Relaxed structures from a DFT study of Sn on Ga's site at the intrinsic stacking fault on (111) in GaN (F-43m)

They can include metastable forms and reference structures, such as a clean host or a free molecule. Learned potentials proposed many of the starting structures, and made any amorphous part.

A guest at one site (Ga95N96Sn, charge +1), relaxed in r2SCAN:
192
Lattice="9.543 -5.5097 0 0 11.0193 0 0 0 20.7713" pbc="T T T"
Ga 4.778 -2.759 0.012
Ga 7.951 -2.753 0.01
Ga 3.217 -0.02 0.047
Ga 6.369 -0.003 0.012
Ga 1.591 2.796 0.047
Ga 4.774 2.757 0.01
Ga 7.947 2.751 0.012
Ga 0 5.517 0.012
Ga 3.182 5.517 0.012
Ga 6.356 5.507 0.012
Ga 9.508 5.489 0.047
Ga 1.591 8.262 0.011
N 4.773 -2.755 1.953
N 7.954 -2.755 1.952
N 3.186 -0.003 1.972
N 6.363 -0.001 1.953
N 1.591 2.761 1.972
N 4.771 2.754 1.952
N 7.952 2.755 1.953
N 0.001 5.511 1.953
N 3.181 5.511 1.953
N 6.362 5.509 1.953
N 9.539 5.507 1.972
N 1.591 8.266 1.952
Ga 6.363 -3.674 2.607
Ga 9.54 -3.671 2.616
Ga 4.78 -0.923 2.618
Ga 7.954 -0.918 2.607
Ga 3.185 1.839 2.616
Ga 6.362 1.836 2.607
Ga 1.591 4.601 2.617
Ga 4.771 4.592 2.607
Ga 7.945 4.587 2.618
Ga 0 7.348 2.607
Ga 3.182 7.348 2.607
Ga 1.591 10.097 2.616
N 6.363 -3.673 4.55
N 1.591 -0.918 4.556
N 4.774 -0.919 4.557
N 7.954 -0.918 4.55
N 0 1.837 4.556
N 3.182 1.837 4.556
N 6.362 1.836 4.55
N 1.591 4.594 4.557
N 4.771 4.591 4.55
N 7.951 4.59 4.557
N 0 7.347 4.55
N 3.182 7.347 4.55
Ga 7.952 -4.591 5.204
Ga 3.182 -1.837 5.204
Ga 6.365 -1.838 5.203
Ga 1.591 0.919 5.204
Ga 4.773 0.918 5.204
Ga 7.953 0.919 5.2
Ga 0 3.674 5.204
Ga 3.182 3.675 5.204
Ga 6.36 3.672 5.203
Ga 1.591 6.431 5.203
Ga 4.772 6.428 5.2
Ga 0 9.182 5.204
N 7.953 -4.591 7.148
N 3.182 -1.836 7.148
N 6.363 -1.837 7.148
N 1.591 0.919 7.149
N 4.772 0.919 7.148
N 7.953 0.919 7.145
N 0 3.674 7.148
N 3.182 3.674 7.148
N 6.362 3.673 7.148
N 1.591 6.429 7.148
N 4.772 6.428 7.145
N 0 9.183 7.148
Ga 4.772 -2.755 7.794
Ga 7.953 -2.755 7.795
Ga 0 0 7.795
Ga 3.182 0 7.795
Ga 6.363 0 7.794
Ga 1.591 2.756 7.795
Ga 4.772 2.755 7.795
Ga 7.953 2.755 7.794
Ga 0 5.511 7.794
Ga 3.182 5.511 7.794
Ga 6.362 5.51 7.794
Ga 1.591 8.265 7.795
N 4.772 -2.755 9.741
N 7.952 -2.754 9.743
N 0 0 9.742
N 3.182 0 9.742
N 6.363 0.001 9.741
N 1.591 2.755 9.742
N 4.773 2.756 9.743
N 7.954 2.754 9.741
N 0 5.51 9.741
N 3.182 5.51 9.741
N 6.362 5.511 9.741
N 1.591 8.264 9.743
Ga 7.952 -4.591 10.38
Ga 3.182 -1.837 10.38
Ga 6.361 -1.835 10.38
Ga 1.591 0.919 10.38
Ga 4.773 0.919 10.38
Ga 7.953 0.919 10.383
Ga 0 3.674 10.381
Ga 3.182 3.674 10.38
Ga 6.365 3.675 10.38
Ga 1.591 6.426 10.38
Ga 4.772 6.428 10.383
Ga 0 9.182 10.38
N 7.953 -4.59 12.333
N 6.357 -1.833 12.331
N 1.591 0.919 12.333
N 4.772 0.92 12.333
N 7.953 0.919 12.335
N -0.001 3.673 12.333
N 3.183 3.673 12.333
N 6.368 3.676 12.331
N 1.591 6.422 12.331
N 4.772 6.428 12.335
N 0.002 9.182 12.333
N 3.18 9.182 12.333
Ga 4.77 -2.754 12.97
Ga 7.946 -2.75 12.959
Ga 3.183 -0.001 12.961
Ga 6.362 0.002 12.97
Ga 1.591 2.757 12.961
Ga 4.779 2.759 12.959
Ga 7.955 2.755 12.97
Ga 0 5.508 12.97
Ga 3.182 5.508 12.97
Ga 6.363 5.511 12.97
Ga 9.542 5.509 12.961
Ga 1.591 8.256 12.959
N 4.767 -2.753 14.926
N 7.938 -2.746 14.915
N 0.001 0.001 14.926
N 3.18 0.001 14.926
N 6.358 0.004 14.926
N 1.591 2.754 14.926
N 4.786 2.763 14.915
N 7.958 2.757 14.926
N -0.001 5.505 14.927
N 3.182 5.505 14.926
N 6.366 5.513 14.926
N 1.591 8.248 14.915
Ga 9.523 -3.661 15.518
Ga 3.202 1.849 15.518
Ga 1.591 10.077 15.518
Ga 4.773 -0.919 15.567
Ga 7.947 -0.913 15.564
Ga 6.37 1.839 15.565
Ga 9.542 1.829 15.565
Ga 1.591 4.594 15.567
Ga 4.778 4.597 15.564
Ga 7.951 4.591 15.567
Ga 3.183 7.339 15.565
Ga 6.355 7.349 15.564
N 6.348 -3.665 17.52
N 9.464 -3.627 17.492
N 4.768 -0.916 17.525
N 7.939 -0.909 17.52
N 6.377 1.845 17.52
N 3.261 1.883 17.492
N 1.591 4.587 17.525
N 4.786 4.6 17.52
N 7.957 4.594 17.525
N 0 7.33 17.52
N 3.182 7.33 17.52
N 1.591 10.009 17.492
Ga 6.361 -1.835 18.177
Ga 9.524 -1.786 18.181
Sn 1.591 0.919 18.174
Ga 4.825 0.911 18.181
Ga 7.953 0.918 18.176
Ga 9.51 3.631 18.181
Ga 3.201 3.723 18.181
Ga 6.364 3.674 18.177
Ga 1.591 6.427 18.177
Ga 4.772 6.428 18.176
Ga 7.9 6.421 18.181
Ga 3.215 9.141 18.181
N 7.953 -4.592 20.124
N 3.182 -1.836 20.124
N 6.363 -1.837 20.123
N 4.772 0.918 20.124
N 7.953 0.919 20.123
N 0.001 3.674 20.124
N 3.181 3.674 20.124
N 6.362 3.673 20.123
N 1.591 6.429 20.123
N 4.772 6.428 20.123
N 0 9.183 20.124
N 1.591 0.918 20.222

A guest at one site (Ga95N96Sn, charge +1), relaxed in r2SCAN:
192
Lattice="9.543 -5.5097 0 0 11.0193 0 0 0 20.7713" pbc="T T T"
Ga 4.77 -2.753 0.003
Ga 7.933 -2.704 0.007
Sn 0 0.001 0
Ga 3.234 -0.006 0.007
Ga 6.362 0.001 0.002
Ga 7.919 2.714 0.007
Ga 1.61 2.806 0.007
Ga 4.773 2.757 0.003
Ga 0 5.509 0.003
Ga 3.181 5.511 0.002
Ga 6.309 5.503 0.007
Ga 1.623 8.224 0.007
N 4.772 -2.754 1.949
N 6.362 0.001 1.95
N 4.771 2.756 1.949
N 0 5.512 1.949
N 3.181 5.511 1.95
N 7.953 -2.753 1.95
N 0 0.001 2.048
N 3.181 0.001 1.95
N 1.59 2.757 1.95
N 7.952 2.756 1.95
N 6.362 5.51 1.95
N 1.591 8.266 1.95
Ga 6.359 -3.67 2.608
Ga 1.626 -0.938 2.644
Ga 4.778 -0.92 2.609
Ga 7.952 -0.91 2.61
Ga 3.183 1.839 2.608
Ga 6.356 1.834 2.609
Ga 0 1.879 2.644
Ga 1.591 4.6 2.61
Ga 4.765 4.589 2.609
Ga 7.917 4.572 2.644
Ga 0 7.345 2.608
Ga 3.187 7.343 2.609
N 6.363 -3.673 4.549
N 3.18 1.837 4.549
N 0 7.349 4.549
N 1.595 -0.92 4.569
N 4.772 -0.918 4.551
N 7.953 -0.916 4.551
N 0 1.843 4.569
N 6.361 1.838 4.551
N 1.59 4.594 4.551
N 4.771 4.592 4.551
N 7.948 4.59 4.569
N 3.182 7.347 4.551
Ga 7.949 -4.588 5.213
Ga 3.189 -1.84 5.215
Ga 6.363 -1.835 5.205
Ga 1.594 0.922 5.213
Ga 4.771 0.918 5.205
Ga 7.952 0.921 5.205
Ga 0 3.684 5.215
Ga 3.179 3.674 5.205
Ga 6.354 3.67 5.215
Ga 1.591 6.43 5.205
Ga 4.772 6.428 5.205
Ga 0 9.18 5.213
N 6.363 -1.836 7.147
N 4.771 0.919 7.147
N 7.952 0.92 7.147
N 3.18 3.674 7.147
N 1.591 6.43 7.147
N 4.772 6.429 7.147
N 7.952 -4.59 7.152
N 3.183 -1.837 7.153
N 1.591 0.92 7.152
N 0 3.677 7.153
N 6.36 3.673 7.153
N 0 9.183 7.152
Ga 4.774 -2.755 7.802
Ga 7.952 -2.752 7.802
Ga 0 0.001 7.802
Ga 3.182 0.001 7.802
Ga 6.362 0.001 7.799
Ga 1.591 2.757 7.802
Ga 4.769 2.755 7.802
Ga 7.952 2.755 7.802
Ga 0 5.514 7.802
Ga 3.181 5.511 7.799
Ga 6.361 5.511 7.802
Ga 1.591 8.265 7.802
N 4.772 -2.754 9.745
N 7.952 -2.753 9.745
N 0 0.001 9.745
N 3.181 0.001 9.745
N 6.362 0.001 9.743
N 1.591 2.756 9.745
N 4.771 2.756 9.745
N 7.952 2.756 9.745
N 0 5.512 9.745
N 3.181 5.511 9.743
N 6.362 5.511 9.745
N 1.591 8.265 9.745
Ga 7.952 -4.59 10.388
Ga 3.181 -1.835 10.388
Ga 6.362 -1.835 10.389
Ga 1.591 0.92 10.388
Ga 4.772 0.919 10.389
Ga 7.952 0.919 10.389
Ga 0 3.674 10.388
Ga 3.181 3.675 10.389
Ga 6.362 3.674 10.388
Ga 1.591 6.429 10.389
Ga 4.771 6.429 10.389
Ga 0 9.184 10.388
N 7.952 -4.59 12.336
N 3.18 -1.835 12.335
N 6.361 -1.835 12.337
N 1.59 0.919 12.336
N 4.772 0.92 12.337
N 7.952 0.919 12.337
N 0 3.673 12.335
N 3.181 3.675 12.337
N 6.363 3.675 12.335
N 1.591 6.428 12.337
N 4.771 6.429 12.337
N 0 9.184 12.336
Ga 4.769 -2.753 12.973
Ga 7.952 -2.753 12.973
Ga 0 0.001 12.973
Ga 3.181 0.001 12.973
Ga 6.362 0.001 12.977
Ga 1.591 2.756 12.973
Ga 4.773 2.757 12.973
Ga 7.952 2.756 12.973
Ga 0 5.509 12.973
Ga 3.181 5.511 12.977
Ga 6.361 5.511 12.973
Ga 1.59 8.265 12.973
N 4.766 -2.751 14.926
N 7.951 -2.754 14.927
N 0 0.001 14.928
N 3.181 0.003 14.927
N 6.362 0.001 14.931
N 1.592 2.755 14.927
N 4.777 2.759 14.926
N 7.954 2.755 14.927
N 0 5.505 14.926
N 3.181 5.511 14.931
N 6.362 5.512 14.927
N 1.589 8.265 14.927
Ga 6.355 -3.668 15.557
Ga 1.592 -0.918 15.559
Ga 4.77 -0.916 15.568
Ga 7.952 -0.919 15.568
Ga 0 1.84 15.559
Ga 3.188 1.842 15.557
Ga 6.364 1.838 15.568
Ga 1.591 4.591 15.568
Ga 4.772 4.594 15.568
Ga 7.951 4.592 15.559
Ga 0 7.339 15.557
Ga 3.179 7.348 15.568
N 6.348 -3.664 17.512
N 1.589 -0.916 17.524
N 4.767 -0.914 17.524
N 7.951 -0.922 17.524
N 0 1.836 17.524
N 3.195 1.846 17.512
N 6.367 1.84 17.524
N 1.591 4.587 17.524
N 4.775 4.596 17.524
N 7.953 4.593 17.524
N 0 7.331 17.512
N 3.176 7.349 17.524
Ga 7.932 -4.578 18.115
Ga 1.611 0.931 18.115
Ga 0 9.16 18.115
Ga 3.183 -1.836 18.164
Ga 6.356 -1.83 18.162
Ga 4.779 0.922 18.162
Ga 7.951 0.912 18.162
Ga 0 3.676 18.164
Ga 3.187 3.68 18.162
Ga 6.36 3.673 18.164
Ga 1.592 6.422 18.162
Ga 4.764 6.431 18.162
N 7.873 -4.544 20.089
N 3.177 -1.833 20.122
N 6.348 -1.827 20.117
N 4.786 0.927 20.117
N 7.952 0.903 20.117
N 1.67 0.965 20.089
N 0 3.67 20.122
N 3.195 3.683 20.117
N 6.366 3.677 20.122
N 1.591 6.413 20.117
N 4.757 6.437 20.117
N 0 9.092 20.089
